Relaxed structures from a DFT study of Al on C's site at the single Shockley stacking fault (4,2) on (0001) in SiC (P63mc)

They can include metastable forms and reference structures, such as a clean host or a free molecule. Learned potentials proposed many of the starting structures, and made any amorphous part.

A guest at one site (AlC143Si144, charge -1), relaxed in r2SCAN:
288
Lattice="9.2357 -5.3322 0 0 10.6644 0 -1.5393 -0.8887 30.214" pbc="T T T"
C 4.616 -2.666 1.88
C 7.695 -2.666 1.881
C 0 0 1.881
C 3.078 0 1.881
C 6.156 0.001 1.88
C 1.539 2.666 1.881
C 4.619 2.667 1.881
C 7.698 2.666 1.88
C -0.001 5.33 1.88
C 3.079 5.33 1.88
C 6.158 5.333 1.88
C 1.539 7.997 1.881
Si 6.155 -3.553 2.507
Si 1.539 -0.889 2.507
Si 4.617 -0.889 2.509
Si 7.694 -0.888 2.507
Si -0.001 1.778 2.507
Si 3.079 1.778 2.507
Si 6.159 1.779 2.507
Si 1.539 4.443 2.509
Si 4.62 4.444 2.507
Si 7.696 4.443 2.509
Si 0 7.107 2.507
Si 3.078 7.107 2.507
C 6.152 -3.552 4.386
C 1.539 -0.891 4.386
C 4.617 -0.888 4.389
C 7.691 -0.887 4.386
C -0.002 1.778 4.386
C 3.08 1.778 4.386
C 6.161 1.78 4.386
C 1.539 4.443 4.389
C 4.622 4.446 4.386
C 7.697 4.444 4.389
C 0 7.104 4.386
C 3.078 7.104 4.386
Si 7.69 -4.439 5.013
Si 3.077 -1.785 5.013
Si 6.155 -1.776 5.023
Si 1.539 0.889 5.015
Si 4.623 0.893 5.013
Si 7.696 0.889 5.023
Si -0.007 3.557 5.013
Si 3.085 3.557 5.013
Si 6.159 3.556 5.023
Si 1.539 6.219 5.023
Si 4.617 6.221 5.023
Si 0.001 8.88 5.013
C 7.683 -4.437 6.885
C 3.078 -1.792 6.886
C 6.155 -1.777 6.907
C 1.539 0.889 6.895
C 4.63 0.896 6.885
C 7.696 0.889 6.905
C -0.013 3.562 6.885
C 3.091 3.562 6.885
C 6.159 3.556 6.907
C 1.539 6.219 6.907
C 4.617 6.221 6.905
C -0.001 8.872 6.885
Si 4.618 -2.668 7.546
Si 7.696 -2.666 7.541
Si -0.028 -0.016 7.498
Si 3.106 -0.016 7.498
Si 6.159 0 7.545
Si 1.539 2.698 7.498
Si 4.618 2.666 7.541
Si 7.695 2.664 7.546
Si -0.002 5.334 7.546
Si 3.08 5.334 7.545
Si 6.155 5.333 7.546
Si 1.539 7.998 7.541
C 4.621 -2.671 9.436
C 7.697 -2.667 9.436
C -0.051 -0.03 9.355
C 3.129 -0.029 9.355
C 6.162 -0.001 9.436
C 1.539 2.725 9.355
C 4.617 2.665 9.436
C 7.693 2.661 9.436
C -0.003 5.337 9.436
C 3.08 5.337 9.436
C 6.151 5.331 9.436
C 1.539 7.999 9.436
Si 1.539 0.889 9.79
Si 7.693 -4.445 10.068
Si 3.08 -1.78 10.068
Si 6.156 -1.777 10.071
Si 4.621 0.888 10.068
Si 7.696 0.888 10.075
Si -0.001 3.558 10.068
Si 3.079 3.558 10.068
Si 6.158 3.555 10.071
Si 1.539 6.219 10.071
Si 4.617 6.221 10.075
Si -0.003 8.885 10.068
C 7.599 -4.444 11.959
C 3.127 -1.861 11.958
C 6.15 -1.774 11.961
Al 1.539 0.888 11.973
C 4.714 0.888 11.958
C 7.696 0.888 11.963
C -0.048 3.638 11.958
C 3.126 3.639 11.958
C 6.164 3.559 11.961
C 1.539 6.213 11.961
C 4.617 6.221 11.963
C -0.049 8.803 11.959
Si 6.115 -3.545 12.589
Si 4.613 -0.886 12.587
Si 7.667 -0.858 12.589
Si 6.198 1.787 12.589
Si 1.539 4.438 12.587
Si 7.701 4.446 12.587
Si 4.647 4.474 12.589
Si -0.013 7.068 12.589
Si 3.091 7.069 12.589
Si 1.539 -1.165 12.698
Si -0.24 1.915 12.698
Si 3.317 1.915 12.698
C 6.146 -3.546 14.493
C 4.611 -0.885 14.485
C 7.683 -0.884 14.493
C 6.168 1.786 14.493
C 1.539 4.436 14.485
C 4.631 4.448 14.493
C 7.702 4.447 14.485
C 0.002 7.096 14.493
C 3.076 7.096 14.493
C 1.539 -0.948 14.582
C -0.051 1.807 14.582
C 3.129 1.807 14.582
Si 4.607 -2.665 15.112
Si 0.001 0 15.12
Si 3.077 0.001 15.12
Si 6.151 0.008 15.112
Si 1.539 2.665 15.12
Si 7.706 2.667 15.112
Si -0.005 5.323 15.112
Si 3.082 5.323 15.112
Si 6.163 5.341 15.112
Si 7.666 -2.649 15.157
Si 4.647 2.683 15.157
Si 1.539 7.964 15.157
C 4.612 -2.664 17.009
C 7.674 -2.653 17.042
C -0.002 -0.001 17.018
C 3.08 -0.001 17.018
C 6.152 0.004 17.009
C 1.539 2.668 17.018
C 4.64 2.679 17.041
C 7.702 2.668 17.009
C -0.001 5.326 17.009
C 3.079 5.326 17.009
C 6.162 5.336 17.009
C 1.539 7.973 17.041
Si 7.695 -4.439 17.641
Si 3.074 -1.781 17.641
Si 6.143 -1.77 17.649
Si 1.539 0.889 17.636
Si 4.618 0.894 17.641
Si 7.696 0.889 17.632
Si -0.005 3.553 17.641
Si 3.083 3.553 17.641
Si 6.17 3.562 17.649
Si 1.539 6.205 17.649
Si 4.617 6.221 17.632
Si 0.004 8.883 17.641
C 7.696 -4.442 19.538
C 3.077 -1.779 19.538
C 6.149 -1.773 19.543
C 1.539 0.889 19.535
C 4.618 0.89 19.538
C 7.696 0.889 19.533
C -0.002 3.554 19.538
C 3.08 3.554 19.538
C 6.164 3.559 19.543
C 1.539 6.212 19.543
C 4.617 6.221 19.533
C 0.001 8.886 19.538
Si 4.615 -2.666 20.155
Si 7.693 -2.665 20.152
Si 0 0 20.152
Si 3.078 0 20.152
Si 6.155 0.002 20.155
Si 1.539 2.666 20.152
Si 4.621 2.668 20.152
Si 7.699 2.666 20.155
Si -0.002 5.33 20.155
Si 3.08 5.33 20.155
Si 6.158 5.335 20.155
Si 1.539 7.995 20.152
C 4.616 -2.667 22.044
C 7.695 -2.666 22.042
C 0 0 22.042
C 3.078 0 22.042
C 6.157 0.001 22.044
C 1.539 2.666 22.042
C 4.619 2.667 22.042
C 7.697 2.665 22.044
C -0.002 5.332 22.044
C 3.079 5.332 22.044
C 6.157 5.333 22.044
C 1.539 7.997 22.042
Si 6.156 -3.554 22.67
Si 1.539 -0.889 22.668
Si 4.617 -0.889 22.668
Si 7.695 -0.889 22.67
Si -0.001 1.777 22.668
Si 3.079 1.777 22.668
Si 6.157 1.778 22.67
Si 1.539 4.443 22.668
Si 4.618 4.443 22.67
Si 7.696 4.444 22.668
Si 0 7.109 22.67
Si 3.078 7.109 22.67
C 6.157 -3.555 24.562
C 1.539 -0.889 24.561
C 4.617 -0.889 24.561
C 7.696 -0.889 24.562
C -0.001 1.777 24.561
C 3.078 1.777 24.561
C 6.157 1.777 24.562
C 1.539 4.443 24.561
C 4.618 4.443 24.562
C 7.696 4.443 24.561
C 0 7.109 24.562
C 3.078 7.109 24.562
Si 4.617 -2.666 25.182
Si 7.696 -2.666 25.183
Si 0 0 25.182
Si 3.078 0 25.182
Si 6.157 0 25.182
Si 1.539 2.666 25.182
Si 4.618 2.666 25.182
Si 7.696 2.666 25.182
Si 0 5.332 25.182
Si 3.078 5.332 25.182
Si 6.157 5.332 25.182
Si 1.539 7.998 25.183
C 4.617 -2.666 27.068
C 7.696 -2.666 27.068
C 0 0 27.068
C 3.078 0 27.067
C 6.157 0 27.068
C 1.539 2.666 27.067
C 4.617 2.666 27.068
C 7.696 2.666 27.068
C 0 5.332 27.068
C 3.078 5.332 27.068
C 6.157 5.332 27.068
C 1.539 7.998 27.068
Si 7.696 -4.444 27.693
Si 3.078 -1.777 27.692
Si 6.157 -1.778 27.692
Si 1.539 0.889 27.693
Si 4.617 0.889 27.692
Si 7.696 0.888 27.692
Si 0 3.554 27.692
Si 3.078 3.555 27.692
Si 6.157 3.555 27.692
Si 1.539 6.221 27.692
Si 4.617 6.221 27.692
Si 0 8.887 27.693
C 7.696 -4.444 29.576
C 3.078 -1.777 29.575
C 6.156 -1.777 29.575
C 1.539 0.889 29.576
C 4.618 0.889 29.575
C 7.696 0.888 29.575
C 0 3.554 29.575
C 3.079 3.555 29.575
C 6.157 3.555 29.575
C 1.539 6.22 29.575
C 4.617 6.221 29.575
C 0 8.887 29.576
Si 3.078 -3.555 30.207
Si 6.156 -3.555 30.208
Si -1.54 -0.889 30.208
Si 1.539 -0.889 30.208
Si 4.617 -0.888 30.207
Si 0 1.777 30.208
Si 3.079 1.778 30.208
Si 6.157 1.777 30.207
Si -1.54 4.443 30.207
Si 1.539 4.443 30.207
Si 4.618 4.444 30.207
Si 0 7.109 30.208

A guest at one site (AlC143Si144, charge -1), relaxed in r2SCAN:
288
Lattice="9.2357 -5.3322 0 0 10.6644 0 -1.5393 -0.8887 30.214" pbc="T T T"
Si 7.653 -2.661 -0.001
Si 0.004 0.002 0.009
Si 6.153 0.002 0.009
Si 9.21 0.035 -0.001
Si 7.74 2.671 -0.001
Si 3.079 5.328 0.009
Si 6.184 5.368 -0.001
Si 1.522 7.958 -0.001
Si 4.636 7.959 -0.001
Si 3.079 -0.266 0.099
Si 1.309 2.799 0.099
Si 4.848 2.799 0.099
C 4.621 -2.679 1.907
C 7.684 -2.662 1.907
C 0.009 0.005 1.915
C 6.149 0.005 1.915
C 7.709 2.67 1.907
C -0.009 5.341 1.907
C 3.079 5.323 1.915
C 6.167 5.341 1.907
C 1.536 7.986 1.907
C 3.079 -0.059 1.984
C 1.489 2.696 1.984
C 4.669 2.696 1.984
Si 6.157 -3.555 2.534
Si 7.692 -0.886 2.527
Si 3.079 1.778 2.494
Si 7.702 4.447 2.527
Si 0 7.11 2.534
Si 3.079 7.104 2.527
Si 1.534 -0.908 2.556
Si 4.624 -0.908 2.556
Si -0.02 1.782 2.556
Si 6.178 1.782 2.556
Si 1.525 4.459 2.556
Si 4.632 4.459 2.556
C 6.157 -3.555 4.431
C 1.529 -0.895 4.444
C 4.629 -0.896 4.444
C 7.699 -0.89 4.426
C -0.011 1.772 4.444
C 3.079 1.778 4.414
C 6.169 1.772 4.444
C 7.695 4.442 4.426
C 1.539 4.456 4.444
C 4.619 4.456 4.444
C 0 7.11 4.431
C 3.079 7.112 4.426
Si 3.079 -1.777 5.05
Si 1.54 0.889 5.044
Si 4.618 0.889 5.044
Si 0.001 3.555 5.05
Si 3.079 3.555 5.044
Si 6.157 3.555 5.05
Si 7.692 -4.448 5.055
Si 6.164 -1.779 5.055
Si 7.702 0.885 5.055
Si 1.541 6.228 5.055
Si 4.617 6.227 5.055
Si -0.006 8.885 5.055
C 7.693 -4.446 6.945
C 3.079 -1.777 6.942
C 6.161 -1.779 6.945
C 1.54 0.889 6.939
C 4.618 0.889 6.939
C 7.7 0.887 6.945
C 0 3.555 6.942
C 3.079 3.555 6.938
C 6.158 3.555 6.942
C 1.54 6.225 6.945
C 4.618 6.225 6.945
C -0.003 8.886 6.945
Si 4.619 -2.664 7.568
Si 7.698 -2.667 7.568
Si 0 0 7.565
Si 3.079 0.001 7.564
Si 6.158 0 7.565
Si 1.54 2.666 7.564
Si 4.617 2.666 7.563
Si 7.695 2.665 7.568
Si 0.002 5.332 7.568
Si 3.079 5.333 7.565
Si 6.156 5.332 7.568
Si 1.539 8 7.568
C 4.618 -2.665 9.462
C 7.697 -2.666 9.462
C 0 0 9.46
C 3.079 0 9.459
C 6.157 0 9.46
C 1.54 2.666 9.459
C 4.618 2.666 9.459
C 7.696 2.666 9.462
C 0.001 5.332 9.462
C 3.079 5.332 9.46
C 6.157 5.332 9.462
C 1.54 7.999 9.462
Si 7.697 -4.444 10.08
Si 3.079 -1.776 10.08
Si 6.158 -1.777 10.08
Si 1.54 0.889 10.079
Si 4.618 0.889 10.079
Si 7.697 0.888 10.08
Si 0.001 3.554 10.08
Si 3.079 3.555 10.079
Si 6.157 3.555 10.08
Si 1.54 6.221 10.08
Si 4.618 6.221 10.08
Si 0 8.887 10.08
C 7.697 -4.444 11.967
C 3.079 -1.777 11.967
C 6.158 -1.777 11.967
C 1.54 0.889 11.966
C 4.618 0.889 11.966
C 7.697 0.889 11.967
C 0.001 3.555 11.967
C 3.079 3.555 11.966
C 6.157 3.555 11.967
C 1.54 6.221 11.967
C 4.618 6.221 11.967
C 0 8.887 11.967
Si 6.157 -3.555 12.59
Si 1.539 -0.888 12.59
Si 4.618 -0.888 12.59
Si 7.697 -0.889 12.591
Si 0 1.777 12.59
Si 3.079 1.778 12.59
Si 6.157 1.777 12.59
Si 1.54 4.444 12.59
Si 4.618 4.444 12.59
Si 7.697 4.444 12.59
Si 0 7.11 12.59
Si 3.079 7.11 12.591
C 6.157 -3.555 14.476
C 1.54 -0.888 14.476
C 4.618 -0.888 14.476
C 7.697 -0.889 14.476
C 0 1.777 14.476
C 3.079 1.778 14.476
C 6.157 1.778 14.476
C 1.54 4.443 14.476
C 4.618 4.444 14.476
C 7.697 4.444 14.476
C 0 7.11 14.476
C 3.079 7.11 14.476
Si 4.618 -2.666 15.1
Si 7.697 -2.666 15.101
Si 0 0 15.101
Si 3.079 0 15.101
Si 6.157 0 15.1
Si 1.54 2.666 15.101
Si 4.618 2.666 15.101
Si 7.697 2.666 15.1
Si 0.001 5.332 15.1
Si 3.079 5.332 15.1
Si 6.158 5.332 15.1
Si 1.54 7.999 15.101
C 4.618 -2.666 16.983
C 7.697 -2.666 16.984
C 0 0 16.985
C 3.079 0 16.984
C 6.157 0 16.983
C 1.54 2.666 16.984
C 4.618 2.666 16.984
C 7.697 2.667 16.983
C 0.001 5.332 16.983
C 3.079 5.332 16.983
C 6.158 5.332 16.983
C 1.54 7.998 16.984
Si 7.696 -4.443 17.616
Si 3.079 -1.777 17.616
Si 6.157 -1.777 17.616
Si 1.54 0.889 17.617
Si 4.618 0.889 17.616
Si 7.697 0.889 17.613
Si 0 3.555 17.616
Si 3.079 3.555 17.616
Si 6.158 3.555 17.615
Si 1.54 6.221 17.616
Si 4.618 6.221 17.613
Si 0 8.887 17.616
C 7.696 -4.443 19.503
C 3.079 -1.778 19.503
C 6.157 -1.777 19.502
C 1.54 0.889 19.504
C 4.619 0.889 19.503
C 7.697 0.889 19.498
C 0 3.555 19.503
C 3.08 3.555 19.503
C 6.158 3.555 19.502
C 1.54 6.221 19.502
C 4.618 6.221 19.498
C 0 8.886 19.503
Si 4.618 -2.668 20.128
Si 7.695 -2.665 20.131
Si 0 0 20.13
Si 3.079 0 20.13
Si 6.16 0.001 20.128
Si 1.54 2.667 20.13
Si 4.619 2.667 20.131
Si 7.696 2.664 20.128
Si -0.002 5.334 20.128
Si 3.081 5.334 20.128
Si 6.155 5.333 20.128
Si 1.54 7.997 20.131
C 4.62 -2.671 22.006
C 7.695 -2.665 22.01
C -0.003 -0.002 22.009
C 3.082 -0.001 22.009
C 6.162 0.001 22.006
C 1.54 2.67 22.009
C 4.62 2.667 22.01
C 7.695 2.661 22.006
C -0.003 5.336 22.006
C 3.082 5.336 22.006
C 6.152 5.334 22.006
C 1.54 7.996 22.01
Si 1.54 -0.891 22.642
Si 4.629 -0.895 22.635
Si -0.002 1.779 22.642
Si 3.081 1.779 22.642
Si 7.686 4.437 22.635
Si 1.54 4.456 22.635
Si 6.158 -3.556 22.65
Si 7.699 -0.888 22.65
Si 6.157 1.776 22.65
Si 4.616 4.444 22.65
Si -0.001 7.111 22.65
Si 3.08 7.111 22.65
C 6.161 -3.559 24.54
C 1.54 -0.891 24.524
C 4.641 -0.902 24.506
C 7.702 -0.889 24.54
C -0.002 1.779 24.524
C 3.081 1.779 24.524
C 6.154 1.773 24.54
C 4.612 4.443 24.54
C 7.673 4.43 24.506
C 1.54 4.471 24.506
C -0.002 7.115 24.54
C 3.081 7.115 24.54
Si -0.028 -0.016 25.124
Si 3.107 -0.016 25.124
Si 1.54 2.699 25.124
Si 4.625 -2.666 25.17
Si 7.7 -2.668 25.174
Si 6.161 -0.005 25.17
Si 4.614 2.664 25.174
Si 7.69 2.666 25.17
Si 0.003 5.338 25.17
Si 3.076 5.338 25.17
Si 6.154 5.327 25.17
Si 1.54 8.003 25.174
C -0.056 -0.032 26.971
C 3.135 -0.032 26.971
C 1.54 2.731 26.971
C 4.625 -2.668 27.054
C 7.7 -2.668 27.063
C 6.163 -0.004 27.054
C 4.615 2.665 27.063
C 7.69 2.664 27.055
C 0.002 5.339 27.055
C 3.078 5.339 27.055
C 6.152 5.328 27.054
C 1.54 8.002 27.063
Si 1.54 0.889 27.379
Si 7.693 -4.447 27.692
Si 3.084 -1.778 27.692
Si 6.158 -1.777 27.697
Si 4.622 0.885 27.692
Si 7.697 0.889 27.69
Si 0.002 3.56 27.692
Si 3.077 3.56 27.692
Si 6.157 3.555 27.697
Si 1.54 6.222 27.697
Si 4.618 6.221 27.69
Si -0.005 8.886 27.692
C 7.6 -4.447 29.584
C 3.13 -1.859 29.584
C 6.151 -1.774 29.589
Al 1.54 0.889 29.556
C 4.715 0.886 29.584
C 7.697 0.889 29.575
C -0.045 3.64 29.584
C 3.125 3.64 29.584
C 6.164 3.559 29.589
C 1.54 6.214 29.589
C 4.618 6.221 29.575
C -0.051 8.805 29.584

A guest at one site (AlC143Si144, charge -1), relaxed in r2SCAN:
288
Lattice="9.2357 -5.3322 0 0 10.6644 0 -1.5393 -0.8887 30.214" pbc="T T T"
Si 4.626 -2.671 -0.001
Si 6.158 0 -0.003
Si 4.61 2.662 -0.001
Si 0 5.342 -0.001
Si 3.079 5.333 -0.003
C 4.631 -2.673 1.895
C 7.655 -2.579 1.89
Al 0 0 1.905
C 3.175 -0.007 1.89
C 6.158 0 1.893
C 7.642 2.587 1.89
C 4.605 2.659 1.895
C 1.581 2.754 1.89
C 0 5.347 1.895
C 3.079 5.333 1.893
C 6.061 5.325 1.89
C 1.594 7.919 1.89
Si 6.17 -3.562 2.514
Si 4.662 -0.902 2.521
Si 7.687 -0.844 2.521
Si 6.124 1.747 2.521
Si 3.066 1.77 2.514
Si 4.575 4.43 2.521
Si 1.55 4.488 2.521
Si 0 7.125 2.514
Si 3.112 7.079 2.521
Si 1.775 -1.024 2.636
Si 0.001 2.05 2.636
Si 7.461 4.308 2.636
C 6.165 -3.559 4.414
C 4.63 -0.898 4.424
C 7.699 -0.873 4.424
C 3.071 1.773 4.414
C 6.143 1.772 4.424
C 4.606 4.434 4.424
C 1.537 4.459 4.424
C 0 7.119 4.414
C 3.093 7.104 4.424
C 1.59 -0.918 4.516
C 0 1.836 4.516
C 7.646 4.414 4.516
Si 6.169 -1.779 5.043
Si 4.611 0.88 5.043
Si 7.693 0.9 5.043
Si 3.068 3.553 5.043
Si 1.544 6.232 5.043
Si 4.625 6.212 5.043
Si 7.698 -4.444 5.053
Si 3.11 -1.795 5.089
Si 1.539 0.888 5.053
Si 6.127 3.537 5.089
Si 0 3.591 5.089
Si 0 8.888 5.053
C 6.164 -1.78 6.94
C 4.613 0.885 6.94
C 7.696 0.896 6.94
C 3.073 3.553 6.94
C 1.541 6.228 6.94
C 4.623 6.217 6.94
C 7.695 -4.442 6.951
C 3.102 -1.79 6.973
C 1.541 0.89 6.951
C 6.135 3.542 6.973
C 0 3.581 6.973
C 0 8.885 6.951
Si 4.632 -2.674 7.58
Si 7.701 -2.662 7.573
Si 0 0 7.568
Si 3.08 -0.005 7.573
Si 6.158 0 7.563
Si 1.536 2.67 7.573
Si 4.604 2.658 7.58
Si 7.692 2.668 7.573
Si 0 5.348 7.58
Si 3.079 5.333 7.563
Si 6.156 5.327 7.573
Si 1.545 8 7.573
C 4.626 -2.67 9.474
C 7.698 -2.665 9.469
C 0 0 9.467
C 3.079 -0.001 9.469
C 6.157 0 9.463
C 1.539 2.668 9.469
C 4.61 2.662 9.474
C 7.695 2.667 9.469
C 0 5.341 9.474
C 3.079 5.333 9.463
C 6.157 5.331 9.469
C 1.541 7.999 9.469
Si 7.697 -4.443 10.084
Si 3.082 -1.779 10.084
Si 6.16 -1.777 10.087
Si 1.539 0.889 10.084
Si 4.617 0.886 10.087
Si 7.695 0.891 10.087
Si 0 3.559 10.084
Si 3.076 3.555 10.087
Si 6.154 3.553 10.084
Si 1.541 6.224 10.087
Si 4.62 6.219 10.087
Si 0 8.888 10.084
C 7.697 -4.443 11.974
C 3.08 -1.778 11.974
C 6.159 -1.776 11.976
C 1.54 0.889 11.974
C 4.619 0.888 11.976
C 7.695 0.889 11.976
C 0 3.556 11.974
C 3.078 3.556 11.976
C 6.156 3.554 11.974
C 1.541 6.222 11.976
C 4.618 6.22 11.976
C 0 8.887 11.974
Si 6.158 -3.555 12.595
Si 1.54 -0.889 12.595
Si 4.619 -0.889 12.597
Si 7.697 -0.888 12.597
Si 0 1.778 12.595
Si 3.079 1.778 12.595
Si 6.157 1.778 12.597
Si 1.539 4.444 12.597
Si 4.618 4.443 12.597
Si 7.696 4.444 12.595
Si 0 7.11 12.595
Si 3.08 7.11 12.597
C 6.158 -3.555 14.483
C 1.54 -0.888 14.483
C 4.618 -0.889 14.484
C 7.697 -0.888 14.484
C 0 1.778 14.483
C 3.079 1.778 14.483
C 6.157 1.778 14.484
C 1.539 4.444 14.484
C 4.618 4.444 14.484
C 7.697 4.444 14.483
C 0 7.11 14.483
C 3.079 7.11 14.484
Si 4.618 -2.666 15.106
Si 7.697 -2.666 15.106
Si 0 0 15.105
Si 3.079 0 15.106
Si 6.158 0 15.106
Si 1.54 2.666 15.106
Si 4.618 2.666 15.106
Si 7.697 2.666 15.106
Si 0 5.333 15.106
Si 3.079 5.333 15.106
Si 6.158 5.332 15.106
Si 1.54 7.999 15.106
C 4.618 -2.666 16.991
C 7.697 -2.666 16.991
C 0 0 16.991
C 3.079 0 16.991
C 6.158 0 16.991
C 1.54 2.666 16.991
C 4.618 2.666 16.991
C 7.697 2.666 16.991
C 0 5.333 16.991
C 3.079 5.333 16.991
C 6.158 5.333 16.991
C 1.54 7.999 16.991
Si 7.697 -4.443 17.621
Si 3.079 -1.777 17.62
Si 6.158 -1.777 17.621
Si 1.54 0.889 17.621
Si 4.618 0.889 17.621
Si 7.697 0.889 17.621
Si 0 3.555 17.62
Si 3.079 3.555 17.621
Si 6.157 3.555 17.621
Si 1.54 6.221 17.621
Si 4.618 6.221 17.621
Si 0 8.887 17.621
C 7.697 -4.443 19.51
C 3.079 -1.777 19.509
C 6.158 -1.777 19.509
C 1.54 0.889 19.51
C 4.618 0.889 19.509
C 7.697 0.889 19.51
C 0 3.555 19.509
C 3.079 3.555 19.509
C 6.157 3.555 19.51
C 1.54 6.221 19.509
C 4.618 6.221 19.51
C 0.001 8.887 19.51
Si 4.618 -2.665 20.134
Si 7.697 -2.665 20.134
Si 0.001 0 20.134
Si 3.079 0 20.134
Si 6.157 0 20.134
Si 1.539 2.667 20.134
Si 4.618 2.666 20.134
Si 7.697 2.666 20.135
Si 0.001 5.332 20.134
Si 3.078 5.332 20.134
Si 6.157 5.333 20.134
Si 1.54 7.998 20.134
C 4.619 -2.665 22.014
C 7.697 -2.664 22.015
C 0.001 0.001 22.015
C 3.079 -0.001 22.014
C 6.156 0 22.014
C 1.539 2.668 22.014
C 4.616 2.665 22.015
C 7.697 2.666 22.015
C 0.002 5.333 22.014
C 3.078 5.331 22.014
C 6.157 5.333 22.015
C 1.541 7.998 22.015
Si 6.157 -3.553 22.648
Si 1.541 -0.889 22.648
Si 7.697 -0.884 22.648
Si 0 1.779 22.648
Si 3.075 1.776 22.648
Si 6.156 1.777 22.648
Si 4.617 4.443 22.648
Si 7.697 4.444 22.649
Si 0.001 7.109 22.648
Si 3.083 7.108 22.648
Si 4.618 -0.888 22.653
Si 1.54 4.444 22.653
C 6.159 -3.552 24.532
C 1.541 -0.891 24.532
C 4.618 -0.888 24.542
C 7.697 -0.878 24.53
C -0.001 1.78 24.532
C 3.07 1.773 24.53
C 6.154 1.778 24.532
C 1.54 4.444 24.542
C 4.617 4.441 24.532
C 7.697 4.444 24.533
C 0.003 7.11 24.532
C 3.088 7.105 24.53
Si 4.622 -2.668 25.17
Si 7.697 -2.653 25.153
Si 0.002 0.001 25.159
Si 3.076 -0.002 25.17
Si 6.157 0.004 25.17
Si 1.536 2.665 25.17
Si 4.607 2.66 25.153
Si 7.697 2.664 25.159
Si 0.001 5.336 25.17
Si 3.082 5.33 25.17
Si 6.156 5.334 25.159
Si 1.551 7.992 25.153
C 7.697 -2.641 27.02
C 0.002 0.001 27.034
C 4.597 2.654 27.02
C 7.697 2.664 27.034
C 6.156 5.334 27.034
C 1.561 7.986 27.02
C 4.624 -2.668 27.053
C 3.074 -0.004 27.053
C 6.156 0.007 27.053
C 1.533 2.664 27.053
C 0.002 5.339 27.053
C 3.084 5.328 27.053
Si 7.697 -4.414 27.638
Si 6.132 3.54 27.638
Si 0.026 8.873 27.638
Si 3.083 -1.783 27.683
Si 6.161 -1.77 27.683
Si 1.533 0.885 27.689
Si 4.611 0.888 27.683
Si 7.697 0.896 27.689
Si 3.074 3.549 27.683
Si -0.003 3.562 27.683
Si 1.547 6.22 27.683
Si 4.625 6.218 27.689
C 7.697 -4.383 29.485
C 6.105 3.525 29.485
C 0.053 8.857 29.485
C 3.087 -1.785 29.567
C 6.16 -1.767 29.567
C 1.53 0.884 29.579
C 4.608 0.886 29.567
C 7.697 0.9 29.579
C 3.071 3.548 29.567
C -0.002 3.566 29.567
C 1.55 6.218 29.567
C 4.628 6.216 29.579
Si 7.697 4.444 29.913
Si 6.167 -3.544 30.208
Si 1.544 -0.902 30.208
Si -0.009 1.788 30.208
Si 6.144 1.781 30.208
Si 4.614 4.43 30.208
Si 0.014 7.113 30.208
